Relaxed surfaces of K2Ba5Mg4Mn8As12 (I4/mmm)

Miller indices refer to the conventional cell with roughly a = 4.2 Å, c = 82.6 Å. A slab's termination, or an adsorbate's site, needn't be the most stable one. Unless it was free, the lattice is the bulk crystal's, which may come from another functional.

A (001) slab (12 As, 5 Ba, 2 K, 4 Mg and 8 Mn atoms), relaxed in r2SCAN+rVV10:
31
Lattice="4.239 0 0 0 4.239 0 0 0 54.8707" pbc="T T F"
K 0 0 7.886
As 2.12 2.12 9.237
Mg 2.12 0 10.817
Mg 0 2.12 10.817
As 0 0 12.412
Ba 2.12 2.12 14.298
As 0 0 16.157
Mn 2.12 0 17.592
Mn 0 2.12 17.592
As 2.12 2.12 19.026
Ba 0 0 20.874
As 2.12 2.12 22.723
Mn 2.12 0 24.155
Mn 0 2.12 24.155
As 0 0 25.587
Ba 2.12 2.12 27.435
As 0 0 29.284
Mn 2.12 0 30.716
Mn 0 2.12 30.716
As 2.12 2.12 32.148
Ba 0 0 33.997
As 2.12 2.12 35.845
Mn 2.12 0 37.279
Mn 0 2.12 37.279
As 0 0 38.714
Ba 2.12 2.12 40.572
As 0 0 42.458
Mg 2.12 0 44.053
Mg 0 2.12 44.053
As 2.12 2.12 45.634
K 0 0 46.984

A (118) slab (48 As, 20 Ba, 8 K, 16 Mg and 32 Mn atoms), relaxed in r2SCAN+rVV10 with the first 52 atoms held:
124
Lattice="5.9949 0 0 2.9975 42.9993 0 0 0 29.125" pbc="T T F"
Ba 2.997 22.029 12.34
As 2.997 11.627 12.441
As 5.995 1.389 12.589
As 2.997 33.703 12.608
Mn 4.496 39.045 12.598
Mn 7.494 39.045 12.598
K 5.995 12.91 12.813
Mg 1.499 18.266 12.808
Mg 4.496 18.266 12.808
As 5.995 23.811 12.857
Ba 5.995 35.477 13.123
As 2.997 4.144 13.389
Mg 1.499 9.689 13.439
Mg 4.496 9.689 13.439
K 2.997 15.045 13.433
Mn 4.496 31.91 13.648
Mn 7.494 31.91 13.648
As 2.997 37.252 13.638
As 2.997 26.566 13.657
As 5.995 16.328 13.806
Ba 5.995 5.926 13.907
Ba 5.995 28.342 14.173
Mn 1.499 2.348 14.428
Mn 4.496 2.348 14.428
As 2.997 7.742 14.434
As 5.995 40.002 14.437
As 2.997 19.377 14.691
Mn 4.496 24.771 14.697
Mn 7.494 24.771 14.697
As 2.997 30.117 14.688
Ba 2.997 41.776 14.952
Ba 5.995 21.193 15.218
As 5.995 10.791 15.319
As 2.997 0.553 15.468
As 5.995 32.867 15.487
Mn 4.496 38.209 15.477
Mn 7.494 38.209 15.477
K 2.997 12.074 15.692
Mg 1.499 17.43 15.686
Mg 4.496 17.43 15.686
As 2.997 22.975 15.736
Ba 2.997 34.641 16.002
As 5.995 3.308 16.268
Mg 1.499 8.854 16.317
Mg 4.496 8.854 16.317
K 5.995 14.209 16.312
As 5.995 25.73 16.536
Mn 4.496 31.074 16.527
Mn 7.494 31.074 16.527
As 5.995 36.416 16.517
As 2.997 15.492 16.684
Ba 2.997 5.09 16.785
As 2.979 28.463 8.136
Ba 5.997 30.283 8.475
K 2.997 13.718 8.603
As 2.997 21.265 8.946
Mn 7.605 26.705 9.149
As 2.944 31.861 9.06
Mn 4.333 26.724 9.158
As 5.995 12.612 9.336
Ba 5.993 22.856 9.461
As 6.041 34.39 9.84
Mn 7.707 39.533 9.754
Mg 1.615 19.378 9.905
Mg 4.38 19.378 9.905
As 2.989 24.748 9.981
Ba 3.032 35.793 9.962
Mn 4.456 39.686 9.971
K 5.995 15.811 10.379
Mg 1.396 10.869 10.527
Mg 4.599 10.869 10.527
As 5.995 4.991 10.664
As 6.016 37.97 10.724
As 2.997 17.286 10.762
Mn 7.495 32.696 10.811
As 5.983 27.43 10.877
Mn 4.529 32.684 10.87
Ba 2.998 6.648 11.063
As 5.995 8.762 11.425
Ba 2.998 29.317 11.383
As 2.981 40.872 11.533
Mn 1.378 3.285 11.696
Mn 4.618 3.285 11.696
As 5.995 20.21 11.772
Mn 4.492 25.6 11.837
Mn 7.491 25.61 11.84
As 6.014 30.902 11.888
Ba 6.005 42.589 12.2
Ba 3.008 27.53 16.925
As 3.017 39.217 17.237
Mn 1.496 1.509 17.285
Mn 4.492 1.519 17.288
As 5.995 6.909 17.353
Mn 4.618 23.834 17.429
Mn 7.373 23.834 17.429
As 5.978 29.247 17.592
As 5.995 18.357 17.7
Ba 5.996 40.801 17.742
Ba 2.998 20.471 18.062
As 2.986 42.689 18.248
Mn 4.497 37.423 18.314
Mn 7.527 37.434 18.255
As 2.997 9.833 18.363
As 3.019 32.149 18.401
As 5.995 22.128 18.461
Mg 1.396 16.25 18.598
Mg 4.599 16.25 18.598
K 5.995 11.308 18.746
As 2.989 2.371 19.144
Mg 1.615 7.741 19.22
Mg 4.38 7.741 19.22
Mn 7.454 30.432 19.154
Ba 6.029 34.325 19.163
As 3.044 35.729 19.285
Mn 4.71 30.585 19.371
Ba 5.993 4.263 19.664
As 5.995 14.507 19.789
Mn 1.61 0.415 19.976
Mn 4.333 0.395 19.967
As 5.941 38.257 20.065
As 2.997 5.854 20.179
K 2.997 13.401 20.522
Ba 2.999 39.835 20.65
As 5.976 41.656 20.989

A (107) slab (36 As, 15 Ba, 6 K, 12 Mg and 24 Mn atoms), relaxed in r2SCAN+rVV10 with the first 35 atoms held:
93
Lattice="4.239 0 0 -2.1195 43.8784 0 0 0 28.4987" pbc="T T F"
As 2.12 8.464 12.079
As 2.12 21.017 12.085
As 0 15.694 12.424
As 0 28.248 12.431
Mg 0 22.507 12.62
As 2.12 35.144 12.656
Mn 2.12 29.599 12.916
As 0 42.034 12.879
As 0 5.047 13.103
Mn 0 36.492 13.14
As 2.12 11.99 13.346
Mn 2.12 43.381 13.364
Mn 2.12 6.396 13.588
K 0 19.044 13.628
Ba 2.12 25.785 13.798
Mg 0 13.488 13.884
Ba 0 32.689 14.026
Ba 2.12 39.578 14.249
Ba 2.12 2.59 14.473
Mg 2.12 21.79 14.615
Ba 0 9.493 14.701
K 2.12 16.235 14.871
Mn 0 28.882 14.911
Mn 2.12 35.775 15.135
As 0 23.289 15.153
As 2.12 30.232 15.396
Mn 0 42.665 15.358
Mn 0 5.68 15.583
As 0 37.123 15.619
As 0 0.134 15.842
Mg 2.12 12.771 15.879
As 2.12 7.03 16.068
As 2.12 19.584 16.074
As 0 14.261 16.414
As 0 26.815 16.42
Mg 2.12 15.821 7.819
As 0 17.115 8.298
As 0 29.397 8.568
As 2.12 36.291 8.801
As 0 43.188 9.027
Mn 2.12 30.552 9.084
K 0 20.297 9.245
As 0 6.218 9.263
As 2.12 13.392 9.336
Mn 0 37.448 9.315
Mn 0 0.466 9.543
Mn 2.12 7.38 9.786
Mg 0 14.908 9.751
Ba 2.12 27.196 9.954
Ba 0 34.091 10.157
Ba 2.12 40.986 10.376
Ba 2.12 4.013 10.6
Ba 0 11.205 10.724
Mg 2.12 23.28 10.677
K 2.12 17.623 10.8
As 0 24.649 10.885
Mn 0 30.292 10.919
Mn 2.12 37.188 11.151
Mn 2.12 0.204 11.378
As 2.12 31.652 11.378
Mn 0 7.118 11.613
As 0 38.549 11.605
As 0 1.564 11.834
Mg 2.12 14.258 11.83
Mg 0 21.021 16.669
As 2.12 33.715 16.665
Mn 2.12 28.16 16.886
As 0 40.608 16.894
As 0 3.627 17.121
Mn 0 35.075 17.121
Mn 2.12 41.97 17.348
Mn 2.12 4.987 17.58
As 2.12 10.629 17.614
K 0 17.657 17.7
Mg 0 11.999 17.822
Ba 2.12 24.072 17.775
Ba 0 31.265 17.899
Ba 2.12 38.172 18.122
Ba 2.12 1.188 18.342
Ba 0 8.082 18.545
Mg 2.12 20.371 18.747
Mn 0 27.898 18.713
Mn 2.12 34.813 18.956
As 0 21.885 19.164
As 2.12 29.06 19.235
Mn 0 41.709 19.184
K 2.12 14.982 19.254
Mn 0 4.727 19.415
As 0 35.97 19.472
As 2.12 42.867 19.698
As 2.12 5.882 19.931
As 2.12 18.164 20.202
Mg 0 19.459 20.679

A (107) slab (36 As, 15 Ba, 6 K, 12 Mg and 24 Mn atoms), relaxed in r2SCAN+rVV10 with the first 33 atoms held:
93
Lattice="4.239 0 0 -2.1195 43.8784 0 0 0 28.1077" pbc="T T F"
As 2.12 15.284 11.889
As 0 9.961 12.229
As 0 22.515 12.235
Mg 0 16.773 12.424
As 2.12 29.411 12.461
Mn 2.12 23.865 12.72
As 0 36.301 12.684
Mn 0 30.759 12.945
As 2.12 43.192 12.908
As 2.12 6.256 13.15
Mn 2.12 37.648 13.168
Mn 2.12 0.663 13.393
K 0 13.31 13.432
Ba 2.12 20.052 13.602
Mg 0 7.755 13.689
Ba 0 26.955 13.831
Ba 2.12 33.845 14.054
Ba 0 40.735 14.277
Mg 2.12 16.057 14.419
Ba 0 3.76 14.505
K 2.12 10.501 14.675
Mn 0 23.149 14.715
Mn 2.12 30.042 14.94
As 0 17.555 14.958
As 2.12 24.498 15.2
Mn 0 36.931 15.163
As 0 31.389 15.424
Mn 2.12 43.825 15.387
As 2.12 38.279 15.647
Mg 2.12 7.038 15.683
As 2.12 1.297 15.873
As 2.12 13.851 15.879
As 0 8.527 16.218
As 2.12 17.267 7.719
Mg 0 18.418 8.27
As 0 23.666 8.393
As 2.12 30.56 8.607
K 0 15.122 8.84
As 0 37.451 8.83
Mn 2.12 24.82 8.901
As 0 0.462 9.052
Mn 0 31.715 9.122
As 2.12 7.495 9.204
Mn 2.12 38.607 9.344
Mn 2.12 1.624 9.557
Mg 0 8.769 9.586
Ba 2.12 21.471 9.788
Ba 0 28.352 9.954
Ba 2.12 35.246 10.18
Mg 2.12 17.581 10.314
Ba 0 42.136 10.403
Ba 0 5.228 10.642
K 2.12 11.908 10.682
Mn 0 24.568 10.74
As 0 19.042 10.996
Mn 2.12 31.455 10.958
As 2.12 25.928 11.193
Mn 0 38.345 11.181
Mn 0 1.369 11.402
As 0 32.817 11.413
Mg 2.12 8.447 11.649
As 2.12 39.707 11.636
As 2.12 2.749 11.836
As 0 21.062 16.272
Mg 0 15.364 16.459
As 2.12 27.983 16.472
Mn 2.12 22.442 16.706
As 0 34.873 16.695
Mn 0 29.345 16.927
As 2.12 41.762 16.914
As 2.12 4.77 17.112
Mn 2.12 36.235 17.15
K 0 11.903 17.426
Mn 0 43.122 17.368
Ba 2.12 18.583 17.466
Ba 0 25.554 17.704
Mg 0 6.23 17.794
Ba 2.12 32.444 17.928
Ba 0 39.338 18.154
Ba 0 2.34 18.32
Mg 2.12 15.042 18.522
Mn 0 22.188 18.551
Mn 2.12 29.083 18.764
As 0 16.317 18.904
Mn 0 35.975 18.986
As 2.12 23.35 19.056
Mn 2.12 42.87 19.207
K 2.12 8.69 19.267
As 0 30.239 19.278
As 2.12 37.13 19.501
As 2.12 0.146 19.715
Mg 2.12 5.394 19.838
As 0 6.545 20.389

A (116) slab (48 As, 20 Ba, 8 K, 16 Mg and 32 Mn atoms, net moment 1.5 μB), relaxed in r2SCAN+rVV10 with the first 58 atoms held:
124
Lattice="5.9949 0 0 0 42.2617 0 0 0 29.9456" pbc="T T F"
As 0 31.494 12.237
K 2.997 17.812 12.325
Ba 0 4.496 12.493
Ba 2.997 33.301 12.63
K 0 19.985 12.798
As 2.997 6.303 12.886
As 0 35.107 13.023
As 2.997 21.29 13.082
Mg 1.499 14.642 13.168
Mg 4.496 14.642 13.168
Mn 1.499 0.972 13.259
Mn 4.496 0.972 13.259
Mn 1.499 29.774 13.396
Mn 4.496 29.774 13.396
As 0 9.106 13.497
As 2.997 37.905 13.633
As 0 24.392 13.758
Ba 2.997 10.919 13.891
Ba 0 39.711 14.026
Ba 2.997 26.24 14.16
As 0 12.767 14.294
As 2.997 41.516 14.419
As 0 28.053 14.555
Mn 1.499 7.385 14.656
Mn 4.496 7.385 14.656
Mn 1.499 36.187 14.792
Mn 4.496 36.187 14.792
Mg 1.499 22.517 14.883
Mg 4.496 22.517 14.883
As 0 2.052 15.028
As 2.997 15.869 14.969
As 2.997 30.857 15.165
K 0 17.175 15.254
Ba 2.997 3.858 15.421
Ba 0 32.663 15.559
K 2.997 19.347 15.727
As 0 5.665 15.815
As 0 20.652 16.011
As 2.997 34.469 15.952
Mg 1.499 14.004 16.097
Mg 4.496 14.004 16.097
Mn 1.499 0.334 16.188
Mn 4.496 0.334 16.188
Mn 1.499 29.136 16.325
Mn 4.496 29.136 16.325
As 2.997 8.468 16.425
As 0 37.267 16.561
As 2.997 23.754 16.686
Ba 0 10.282 16.82
Ba 2.997 39.073 16.955
Ba 0 25.602 17.089
As 2.997 12.129 17.223
As 0 40.878 17.348
As 2.997 27.415 17.484
Mn 1.499 6.747 17.584
Mn 4.496 6.747 17.584
Mn 1.499 35.549 17.721
Mn 4.496 35.549 17.721
K 0 18.21 7.898
As 5.993 26.589 7.999
Ba 2.996 28.365 8.039
As 5.993 29.105 8.791
As 2.997 17.329 8.874
Mg 1.432 24.588 9.003
Mg 4.562 24.586 9
Mn 1.133 37.009 9.102
Mn 4.476 37.343 9.275
As 2.991 31.829 9.35
K 2.998 20.742 9.505
Ba 5.969 33.425 9.547
As 0.001 22.445 9.709
As 2.95 35.63 10.087
Mg 1.604 15.646 10.175
Mg 4.391 15.646 10.175
Mn 1.489 30.271 10.562
Mn 4.504 30.274 10.56
As 2.995 9.78 10.718
As 0.001 38.6 10.714
As 2.998 25.183 10.945
Ba -0.001 11.432 11.001
As 2.997 13.605 11.207
Ba 3.025 40.751 11.177
Ba 5.994 27.001 11.397
As 0.072 42.133 11.63
As 2.997 28.627 11.727
Mg 1.498 23.201 11.84
Mg 4.498 23.201 11.84
Mn 1.629 8.141 11.874
Mn 4.368 8.143 11.872
Mn 1.511 36.823 11.91
Mn 4.494 36.797 11.923
As 0 16.523 12.022
As 2.913 2.675 12.269
Mg 1.601 21.662 17.829
Mg 4.394 21.662 17.828
As 2.998 1.425 17.973
As 0 15.14 18.061
As 0.022 30.337 18.096
Ba 5.991 3.144 18.255
K 2.998 16.661 18.355
As 2.996 5.033 18.721
Ba 3.016 32.454 18.686
As 0.056 33.91 18.802
Mn 4.493 28.651 19
Mg 1.387 13.109 19.05
Mg 4.607 13.109 19.05
As 2.997 20.021 19.144
Mn 1.518 41.946 19.072
Mn 4.485 41.925 19.053
Mn 1.571 28.67 19.209
As -0.001 7.828 19.327
As 2.947 36.576 19.388
Ba 2.997 9.701 19.734
K 5.994 18.974 19.933
Ba 5.948 37.832 19.921
As 0 11.313 20.158
As 2.952 40.099 20.221
Mn 1.365 5.987 20.341
Mn 4.628 5.988 20.34
As 5.992 0.758 20.876
Ba 2.987 2.752 21.208
As 5.991 4.36 21.508
Mn 1.158 40.933 21.723
Mn 4.458 41.311 21.72

A (103) slab (36 As, 15 Ba, 6 K, 12 Mg and 24 Mn atoms), relaxed in r2SCAN+rVV10 with the first 37 atoms held:
93
Lattice="4.239 0 0 -2.1195 41.7806 0 0 0 28.8943" pbc="T T F"
As 2.12 13.237 12.09
Mg 0 14.811 12.332
As 0 28.376 12.276
Mn 2.12 1.306 12.397
Mn 2.12 29.794 12.495
As 0 2.721 12.615
K 2.12 17.695 12.776
Ba 0 33.04 12.994
As 0 6.375 13.178
As 2.12 21.212 13.318
Mn 2.12 7.793 13.396
Mn 2.12 36.281 13.494
Mg 0 22.777 13.559
As 0 37.696 13.712
Ba 0 11.045 13.897
Ba 2.12 26.219 14.089
As 0 41.349 14.274
Mg 2.12 14.488 14.427
Mn 0 0.983 14.492
Mn 0 29.472 14.59
As 0 16.052 14.668
As 2.12 30.889 14.808
Ba 2.12 4.225 14.991
K 0 19.57 15.209
As 2.12 34.543 15.371
Mn 0 7.47 15.491
Mn 0 35.959 15.588
As 2.12 8.889 15.709
Mg 2.12 22.454 15.653
As 0 24.028 15.896
Ba 2.12 39.2 16.088
As 2.12 12.592 16.279
Mg 0 14.165 16.522
As 0 27.731 16.466
Mn 2.12 0.661 16.587
Mn 2.12 29.149 16.684
As 0 2.076 16.805
As 2.12 13.508 7.949
Mg 0 14.863 8.002
K 2.12 18.403 8.179
As 0 28.693 8.232
Mn 2.12 29.916 8.494
As 2.12 21.659 8.926
Mg 0 22.978 9.063
As 0 6.779 9.187
Ba 0 33.654 9.204
Mn 2.12 8.012 9.469
As 0 38.055 9.471
Mn 2.12 36.906 9.573
Ba 0 11.726 9.808
As 2.12 0.212 10.149
Mg 2.12 15.071 10.088
Ba 2.12 26.792 10.082
As 0 16.643 10.156
Mn 0 30.036 10.363
Mn 0 1.362 10.508
As 2.12 31.483 10.503
Ba 2.12 4.841 10.899
K 0 20.095 10.936
Mg 2.12 22.948 11.244
Mn 0 8.11 11.32
As 2.12 35.044 11.259
As 0 24.529 11.434
As 2.12 9.539 11.503
Mn 0 36.51 11.45
Ba 2.12 39.839 11.651
K 2.12 17.076 17.034
As 0 5.757 17.411
Ba 0 32.396 17.43
Mn 2.12 7.184 17.585
Mn 2.12 35.724 17.632
As 2.12 20.586 17.826
As 0 37.189 17.824
Ba 0 10.403 17.894
Mg 0 22.165 17.894
Ba 2.12 25.566 18.205
Mn 0 29.091 18.575
As 0 40.741 18.572
Mn 0 0.408 18.708
Mg 2.12 14.081 18.719
As 0 15.378 18.914
As 2.12 30.245 18.931
Ba 2.12 3.634 19.041
Mn 0 7.3 19.437
Mn 0 35.327 19.509
As 2.12 34.179 19.613
As 2.12 8.535 19.71
K 0 18.735 19.729
Ba 2.12 38.572 19.88
Mg 2.12 22.378 19.98
As 0 23.734 20.019
Mn 2.12 0.508 20.586
As 0 1.734 20.851
